Relaxed structures from a DFT study of Mo(PhEt)2 adsorbed on Mo(111)

They can include metastable forms and reference structures, such as a clean host or a free molecule. Learned potentials proposed many of the starting structures, and made any amorphous part.

A slab (C16H20Mo109), relaxed in rev-vdW-DF2 with the first 54 atoms held:
145
Lattice="13.3588 0 0 -6.6794 11.5691 0 0 0 30" pbc="T T F"
Mo 0 2.571 6
Mo 4.453 2.571 6
Mo 8.906 2.571 6
Mo -2.226 6.427 6
Mo 2.227 6.427 6
Mo 6.679 6.427 6
Mo -4.453 10.284 6
Mo 0 10.284 6
Mo 4.453 10.284 6
Mo 2.227 1.286 6.909
Mo 6.679 1.286 6.909
Mo 11.132 1.286 6.909
Mo 0 5.142 6.909
Mo 4.453 5.142 6.909
Mo 8.906 5.142 6.909
Mo -2.226 8.998 6.909
Mo 2.226 8.998 6.909
Mo 6.679 8.998 6.909
Mo 0 0 7.818
Mo 4.453 0 7.818
Mo 8.906 0 7.818
Mo -2.227 3.856 7.818
Mo 2.226 3.856 7.818
Mo 6.679 3.856 7.818
Mo -4.453 7.713 7.818
Mo 0 7.713 7.818
Mo 4.453 7.713 7.818
Mo 0 2.571 8.727
Mo 4.453 2.571 8.727
Mo 8.906 2.571 8.727
Mo -2.226 6.427 8.727
Mo 2.227 6.427 8.727
Mo 6.679 6.427 8.727
Mo -4.453 10.284 8.727
Mo 0 10.284 8.727
Mo 4.453 10.284 8.727
Mo 2.227 1.286 9.636
Mo 6.679 1.286 9.636
Mo 11.132 1.286 9.636
Mo 0 5.142 9.636
Mo 4.453 5.142 9.636
Mo 8.906 5.142 9.636
Mo -2.226 8.998 9.636
Mo 2.226 8.998 9.636
Mo 6.679 8.998 9.636
Mo 0 0 10.545
Mo 4.453 0 10.545
Mo 8.906 0 10.545
Mo -2.227 3.856 10.545
Mo 2.226 3.856 10.545
Mo 6.679 3.856 10.545
Mo -4.453 7.713 10.545
Mo 0 7.713 10.545
Mo 4.453 7.713 10.545
Mo 0.001 2.578 11.463
Mo 4.451 2.57 11.467
Mo 8.91 2.571 11.468
Mo -2.224 6.428 11.467
Mo 2.226 6.428 11.466
Mo 6.68 6.422 11.453
Mo -4.446 10.286 11.457
Mo 0 10.276 11.467
Mo 4.446 10.285 11.456
Mo 6.681 8.996 12.339
Mo 2.223 1.288 12.402
Mo 6.68 1.279 12.394
Mo 11.14 1.287 12.401
Mo 0.002 5.143 12.408
Mo 4.448 5.14 12.4
Mo 8.914 5.143 12.399
Mo -2.226 8.989 12.408
Mo 2.229 8.989 12.409
Mo 6.68 11.558 13.242
Mo 6.682 3.847 13.288
Mo -2.227 3.86 13.301
Mo 2.231 3.859 13.301
Mo -4.46 7.723 13.273
Mo 0.001 7.716 13.309
Mo 4.465 7.721 13.273
Mo -2.219 11.563 13.296
Mo 2.224 11.563 13.291
Mo 6.681 6.421 14.172
Mo -4.441 10.287 14.217
Mo 4.442 10.285 14.217
Mo 0.002 2.559 14.272
Mo 4.441 2.563 14.274
Mo 8.917 2.565 14.273
Mo -2.247 6.443 14.28
Mo 2.249 6.442 14.283
Mo 0.001 10.269 14.29
Mo 2.215 1.265 15.024
Mo 6.683 1.279 15.016
Mo 11.148 1.268 15.017
Mo 0.001 5.143 15.024
Mo 4.468 5.152 15.028
Mo 8.897 5.152 15.025
Mo -2.266 8.989 15.048
Mo 2.273 8.989 15.044
Mo 6.682 8.995 14.976
Mo 8.893 0.005 15.739
Mo 6.684 3.808 15.734
Mo -2.218 3.851 15.744
Mo 2.225 3.858 15.746
Mo 0.006 7.702 15.747
Mo -2.211 11.566 15.74
Mo 6.682 11.445 15.834
Mo 4.592 7.75 15.877
Mo 8.767 7.766 15.877
H 5.569 6.375 16.825
H 7.792 6.395 16.835
H 12.149 0.631 17.708
Mo 6.643 9.216 17.651
H 1.317 0.538 17.759
C 5.931 7.031 17.769
C 7.419 7.072 17.763
H -3.426 6.235 17.873
H 3.39 10.971 17.947
C 5.979 11.362 18.233
C -5.951 11.32 18.271
H 3.086 8.535 18.453
H -3.441 7.742 18.772
H 4.206 6.348 18.944
C 8.141 6.591 18.948
C -3.724 6.671 18.858
C 5.172 10.412 18.947
C 3.673 10.565 18.946
C 5.294 6.467 18.952
C -5.28 10.315 19.03
H -4.191 10.272 19.051
C 2.868 9.301 19.216
H 1.791 9.515 19.168
H 3.398 11.349 19.676
H -1.837 6.106 19.757
C 5.868 9.512 19.808
C 7.287 9.47 19.856
H 10.215 4.933 20.035
C -2.912 6.007 19.963
C 6.02 6.019 20.014
C 7.455 6.082 20.014
H 3.083 8.875 20.207
H 5.31 8.775 20.384
H 7.768 8.709 20.468
H 5.509 5.578 20.873
H 7.997 5.702 20.883
H -3.108 6.464 20.945

A slab (C16H20Mo109), relaxed in rev-vdW-DF2 with the first 54 atoms held:
145
Lattice="13.3588 0 0 -6.6794 11.5691 0 0 0 30" pbc="T T F"
Mo 0 2.571 6
Mo 4.453 2.571 6
Mo 8.906 2.571 6
Mo -2.226 6.427 6
Mo 2.227 6.427 6
Mo 6.679 6.427 6
Mo -4.453 10.284 6
Mo 0 10.284 6
Mo 4.453 10.284 6
Mo 2.227 1.286 6.909
Mo 6.679 1.286 6.909
Mo 11.132 1.286 6.909
Mo 0 5.142 6.909
Mo 4.453 5.142 6.909
Mo 8.906 5.142 6.909
Mo -2.226 8.998 6.909
Mo 2.226 8.998 6.909
Mo 6.679 8.998 6.909
Mo 0 0 7.818
Mo 4.453 0 7.818
Mo 8.906 0 7.818
Mo -2.227 3.856 7.818
Mo 2.226 3.856 7.818
Mo 6.679 3.856 7.818
Mo -4.453 7.713 7.818
Mo 0 7.713 7.818
Mo 4.453 7.713 7.818
Mo 0 2.571 8.727
Mo 4.453 2.571 8.727
Mo 8.906 2.571 8.727
Mo -2.226 6.427 8.727
Mo 2.227 6.427 8.727
Mo 6.679 6.427 8.727
Mo -4.453 10.284 8.727
Mo 0 10.284 8.727
Mo 4.453 10.284 8.727
Mo 2.227 1.286 9.636
Mo 6.679 1.286 9.636
Mo 11.132 1.286 9.636
Mo 0 5.142 9.636
Mo 4.453 5.142 9.636
Mo 8.906 5.142 9.636
Mo -2.226 8.998 9.636
Mo 2.226 8.998 9.636
Mo 6.679 8.998 9.636
Mo 0 0 10.545
Mo 4.453 0 10.545
Mo 8.906 0 10.545
Mo -2.227 3.856 10.545
Mo 2.226 3.856 10.545
Mo 6.679 3.856 10.545
Mo -4.453 7.713 10.545
Mo 0 7.713 10.545
Mo 4.453 7.713 10.545
Mo -0.004 2.573 11.467
Mo 4.455 2.575 11.461
Mo 8.908 2.575 11.474
Mo -2.233 6.425 11.476
Mo 2.225 6.42 11.463
Mo 6.689 6.434 11.454
Mo -4.454 10.274 11.468
Mo -0.004 10.286 11.465
Mo 4.457 10.286 11.462
Mo 2.23 1.284 12.388
Mo 6.681 1.282 12.394
Mo 11.133 1.292 12.402
Mo -0.003 5.133 12.409
Mo 4.451 5.137 12.388
Mo 8.9 5.144 12.365
Mo -2.227 8.995 12.396
Mo 2.219 9 12.387
Mo 6.687 8.999 12.398
Mo 4.453 0.003 13.286
Mo 8.911 0.003 13.288
Mo 2.23 3.857 13.287
Mo 6.7 3.873 13.268
Mo 11.102 3.863 13.307
Mo 0 7.703 13.283
Mo 4.45 7.716 13.273
Mo 8.903 7.69 13.319
Mo 6.679 11.567 13.284
Mo -2.235 6.397 14.24
Mo 6.665 6.426 14.203
Mo 4.445 10.261 14.247
Mo -0.011 2.573 14.251
Mo 4.469 2.564 14.272
Mo 8.922 2.612 14.253
Mo 2.242 6.444 14.256
Mo -4.443 10.272 14.28
Mo -0.001 10.272 14.299
Mo 11.132 1.248 15.029
Mo 2.224 1.286 15.009
Mo 6.69 1.269 15.007
Mo 0.021 5.133 15.022
Mo 4.444 5.167 15.046
Mo -2.214 8.992 15.021
Mo 2.219 9 15.02
Mo 6.67 8.997 15.044
Mo 8.92 5.193 15.187
Mo 0.018 0.017 15.728
Mo 4.444 0.007 15.74
Mo 2.248 3.836 15.736
Mo 6.602 3.837 15.743
Mo 0.009 7.719 15.724
Mo 2.22 11.546 15.73
Mo 4.437 7.713 15.806
Mo -4.444 7.761 15.821
Mo -2.188 3.813 15.991
Mo 6.616 6.653 16.998
H 6.84 4.875 17.249
C 9.813 5.073 17.201
H 8.377 3.408 17.463
H -1.908 6.506 17.474
C 9.417 3.742 17.585
C -2.232 5.469 17.632
H 5.676 9.598 17.844
C 10.363 2.78 18
H 0.468 5.742 18.013
H 10.065 1.738 18.14
C -1.305 4.548 18.202
C 6.017 8.615 18.184
H -5.217 9.144 18.179
C -1.662 3.18 18.265
H 1.29 3.342 18.28
H 3.986 7.803 18.324
C 5.063 7.58 18.417
C 7.41 8.351 18.365
H 5.373 3.497 18.478
H 3.651 5.345 18.485
H -0.935 2.431 18.575
C 0.007 5.052 18.751
C 5.471 6.311 18.96
C 7.812 7.119 18.963
C 1.008 3.975 19.145
H 8.869 6.926 19.15
C 4.416 5.283 19.28
C 6.852 6.134 19.27
C 4.896 3.841 19.411
H 1.921 4.429 19.546
H 4.045 3.171 19.608
H -0.229 5.674 19.634
H 7.193 5.178 19.669
H 0.605 3.303 19.918
H 5.612 3.712 20.236
H 3.916 5.59 20.22

A slab (C16H20Mo109), relaxed in rev-vdW-DF2 with the first 54 atoms held:
145
Lattice="13.3588 0 0 -6.6794 11.5691 0 0 0 30" pbc="T T F"
Mo 0 2.571 6
Mo 4.453 2.571 6
Mo 8.906 2.571 6
Mo -2.226 6.427 6
Mo 2.227 6.427 6
Mo 6.679 6.427 6
Mo -4.453 10.284 6
Mo 0 10.284 6
Mo 4.453 10.284 6
Mo 2.227 1.286 6.909
Mo 6.679 1.286 6.909
Mo 11.132 1.286 6.909
Mo 0 5.142 6.909
Mo 4.453 5.142 6.909
Mo 8.906 5.142 6.909
Mo -2.226 8.998 6.909
Mo 2.226 8.998 6.909
Mo 6.679 8.998 6.909
Mo 0 0 7.818
Mo 4.453 0 7.818
Mo 8.906 0 7.818
Mo -2.227 3.856 7.818
Mo 2.226 3.856 7.818
Mo 6.679 3.856 7.818
Mo -4.453 7.713 7.818
Mo 0 7.713 7.818
Mo 4.453 7.713 7.818
Mo 0 2.571 8.727
Mo 4.453 2.571 8.727
Mo 8.906 2.571 8.727
Mo -2.226 6.427 8.727
Mo 2.227 6.427 8.727
Mo 6.679 6.427 8.727
Mo -4.453 10.284 8.727
Mo 0 10.284 8.727
Mo 4.453 10.284 8.727
Mo 2.227 1.286 9.636
Mo 6.679 1.286 9.636
Mo 11.132 1.286 9.636
Mo 0 5.142 9.636
Mo 4.453 5.142 9.636
Mo 8.906 5.142 9.636
Mo -2.226 8.998 9.636
Mo 2.226 8.998 9.636
Mo 6.679 8.998 9.636
Mo 0 0 10.545
Mo 4.453 0 10.545
Mo 8.906 0 10.545
Mo -2.227 3.856 10.545
Mo 2.226 3.856 10.545
Mo 6.679 3.856 10.545
Mo -4.453 7.713 10.545
Mo 0 7.713 10.545
Mo 4.453 7.713 10.545
Mo -0.002 2.571 11.467
Mo 4.457 2.57 11.467
Mo 8.906 2.579 11.463
Mo -2.227 6.428 11.465
Mo 2.226 6.422 11.454
Mo 6.682 6.428 11.467
Mo -4.452 10.277 11.467
Mo -0.006 10.285 11.457
Mo 4.461 10.286 11.456
Mo 2.227 8.997 12.341
Mo 2.226 1.279 12.393
Mo 6.686 1.287 12.401
Mo 11.13 1.289 12.4
Mo -0.004 5.14 12.399
Mo 4.46 5.143 12.399
Mo 8.908 5.144 12.407
Mo -2.223 8.988 12.408
Mo 6.681 8.991 12.408
Mo 2.23 11.561 13.243
Mo 2.229 3.846 13.288
Mo -2.222 3.86 13.301
Mo 6.677 3.859 13.301
Mo -4.451 7.715 13.31
Mo 0.01 7.721 13.278
Mo 4.446 7.723 13.271
Mo -6.673 11.564 13.294
Mo -2.23 11.564 13.293
Mo 2.225 6.421 14.174
Mo -0.013 10.282 14.223
Mo 4.467 10.287 14.209
Mo -0.012 2.561 14.273
Mo 4.465 2.566 14.273
Mo 8.908 2.561 14.272
Mo -2.205 6.441 14.283
Mo 6.658 6.442 14.283
Mo -4.45 10.267 14.286
Mo 2.223 1.276 15.017
Mo 6.695 1.269 15.018
Mo 11.122 1.267 15.024
Mo 0.014 5.147 15.031
Mo 8.904 5.143 15.022
Mo 4.443 5.154 15.026
Mo 2.231 8.998 14.977
Mo 6.641 8.988 15.043
Mo -2.183 8.988 15.05
Mo 4.442 0.003 15.734
Mo 2.232 3.805 15.733
Mo 6.684 3.855 15.746
Mo 11.128 3.859 15.746
Mo 8.91 7.699 15.748
Mo 0.019 0.001 15.755
Mo 2.25 11.457 15.818
Mo 0.132 7.746 15.878
Mo 4.311 7.769 15.869
H 1.126 6.363 16.844
H 3.36 6.397 16.808
H 7.819 0.677 17.545
Mo 2.103 9.189 17.644
C 3.003 7.071 17.748
C 1.512 7.008 17.779
H 5.695 10.437 17.795
H 10.279 0.417 18.059
C 1.506 11.355 18.127
H -0.524 10.585 18.428
C 2.897 11.242 18.459
C 0.529 10.48 18.694
C 5.812 10.774 18.849
H 12.365 0.298 18.891
H 4.803 6.504 18.87
C 3.71 6.565 18.921
H -0.195 6.343 18.98
C 0.895 6.461 18.981
H 6.839 10.542 19.163
C 3.352 10.194 19.311
C 0.969 9.523 19.638
C 4.797 10.042 19.724
H 5.035 8.966 19.754
C 2.351 9.375 19.925
C 3.055 6.09 20.014
C 1.612 6.036 20.063
H 0.255 8.83 20.082
H 2.67 8.567 20.583
H 4.895 10.401 20.766
H 3.625 5.692 20.858
H -0.115 5.283 21.08
C 0.943 5.495 21.299
H 1.41 4.532 21.573
H 0.531 7.405 22.277
C 1.04 6.454 22.495
H 2.089 6.684 22.736
H 0.577 6.018 23.392

A slab (C16H20Mo109), relaxed in rev-vdW-DF2 with the first 54 atoms held:
145
Lattice="13.3588 0 0 -6.6794 11.5691 0 0 0 30" pbc="T T F"
Mo 0 2.571 6
Mo 4.453 2.571 6
Mo 8.906 2.571 6
Mo -2.226 6.427 6
Mo 2.227 6.427 6
Mo 6.679 6.427 6
Mo -4.453 10.284 6
Mo 0 10.284 6
Mo 4.453 10.284 6
Mo 2.227 1.286 6.909
Mo 6.679 1.286 6.909
Mo 11.132 1.286 6.909
Mo 0 5.142 6.909
Mo 4.453 5.142 6.909
Mo 8.906 5.142 6.909
Mo -2.226 8.998 6.909
Mo 2.226 8.998 6.909
Mo 6.679 8.998 6.909
Mo 0 0 7.818
Mo 4.453 0 7.818
Mo 8.906 0 7.818
Mo -2.227 3.856 7.818
Mo 2.226 3.856 7.818
Mo 6.679 3.856 7.818
Mo -4.453 7.713 7.818
Mo 0 7.713 7.818
Mo 4.453 7.713 7.818
Mo 0 2.571 8.727
Mo 4.453 2.571 8.727
Mo 8.906 2.571 8.727
Mo -2.226 6.427 8.727
Mo 2.227 6.427 8.727
Mo 6.679 6.427 8.727
Mo -4.453 10.284 8.727
Mo 0 10.284 8.727
Mo 4.453 10.284 8.727
Mo 2.227 1.286 9.636
Mo 6.679 1.286 9.636
Mo 11.132 1.286 9.636
Mo 0 5.142 9.636
Mo 4.453 5.142 9.636
Mo 8.906 5.142 9.636
Mo -2.226 8.998 9.636
Mo 2.226 8.998 9.636
Mo 6.679 8.998 9.636
Mo 0 0 10.545
Mo 4.453 0 10.545
Mo 8.906 0 10.545
Mo -2.227 3.856 10.545
Mo 2.226 3.856 10.545
Mo 6.679 3.856 10.545
Mo -4.453 7.713 10.545
Mo 0 7.713 10.545
Mo 4.453 7.713 10.545
Mo 0.003 2.571 11.472
Mo 4.451 2.579 11.457
Mo 8.905 2.569 11.465
Mo -2.224 6.42 11.46
Mo 2.228 6.431 11.466
Mo 6.677 6.429 11.463
Mo -4.46 10.282 11.458
Mo 0.008 10.283 11.46
Mo 4.454 10.276 11.467
Mo -2.225 8.997 12.349
Mo 2.23 1.286 12.4
Mo 6.677 1.287 12.396
Mo 11.137 1.277 12.395
Mo 0.008 5.142 12.402
Mo 4.452 5.148 12.403
Mo 8.896 5.139 12.395
Mo 2.227 8.991 12.406
Mo 6.684 8.992 12.406
Mo -2.228 11.564 13.229
Mo 11.131 3.845 13.289
Mo 2.225 3.864 13.296
Mo 6.674 3.858 13.289
Mo -4.44 7.715 13.263
Mo -0.01 7.725 13.277
Mo 4.459 7.72 13.307
Mo 2.236 11.563 13.296
Mo 6.679 11.559 13.287
Mo -2.206 6.421 14.189
Mo -4.459 10.277 14.227
Mo 0.015 10.285 14.229
Mo 0.016 2.559 14.285
Mo 4.455 2.569 14.258
Mo 8.894 2.563 14.271
Mo 2.204 6.449 14.285
Mo 6.701 6.452 14.28
Mo 4.46 10.273 14.288
Mo 2.247 1.274 15.016
Mo 6.67 1.273 15.012
Mo 11.146 1.275 15.024
Mo 0.006 5.145 15.026
Mo 8.867 5.13 15.014
Mo 4.457 5.15 15.017
Mo -2.221 9.013 14.992
Mo 2.198 8.996 15.048
Mo 6.731 8.993 15.049
Mo 8.925 0.005 15.739
Mo 11.146 3.802 15.728
Mo 2.243 3.86 15.74
Mo 6.671 3.858 15.745
Mo 4.461 7.708 15.747
Mo -2.231 11.513 15.81
Mo 6.659 11.549 15.767
Mo -4.281 7.747 15.929
Mo -0.116 7.774 15.872
H -3.19 6.086 15.967
H -1.315 6.53 16.772
Mo -2.035 9.418 17.645
H -5.451 10.688 17.581
H 4.934 0.996 17.715
C -1.649 7.123 17.747
C -3.076 7.438 17.727
H 0.612 5.747 17.804
H 2.584 1.24 17.973
H 0.369 11.3 18.109
C 4.888 0.017 18.265
H 0.285 0.497 18.351
C -5.575 11.334 18.484
C -0.554 10.931 18.566
C 2.418 0.487 18.766
C 0.372 6.096 18.841
C -3.884 6.953 18.805
H 8.401 7.185 18.817
C -1.099 6.376 18.877
H 0.922 7.055 18.923
C -3.039 11.176 18.861
H -5.886 10.656 19.293
C -0.56 9.785 19.388
H 0.366 9.247 19.591
H 2.331 1.047 19.717
H 0.429 4.108 19.727
H 2.001 4.94 19.678
C -3.015 10.008 19.664
C 0.923 5.085 19.84
C -1.952 5.894 19.842
C -3.351 6.172 19.806
C -1.796 9.328 19.932
H -3.943 9.61 20.078
H -1.823 8.401 20.502
H 9.363 5.768 20.59
H -1.559 5.289 20.662
H 0.785 5.418 20.88
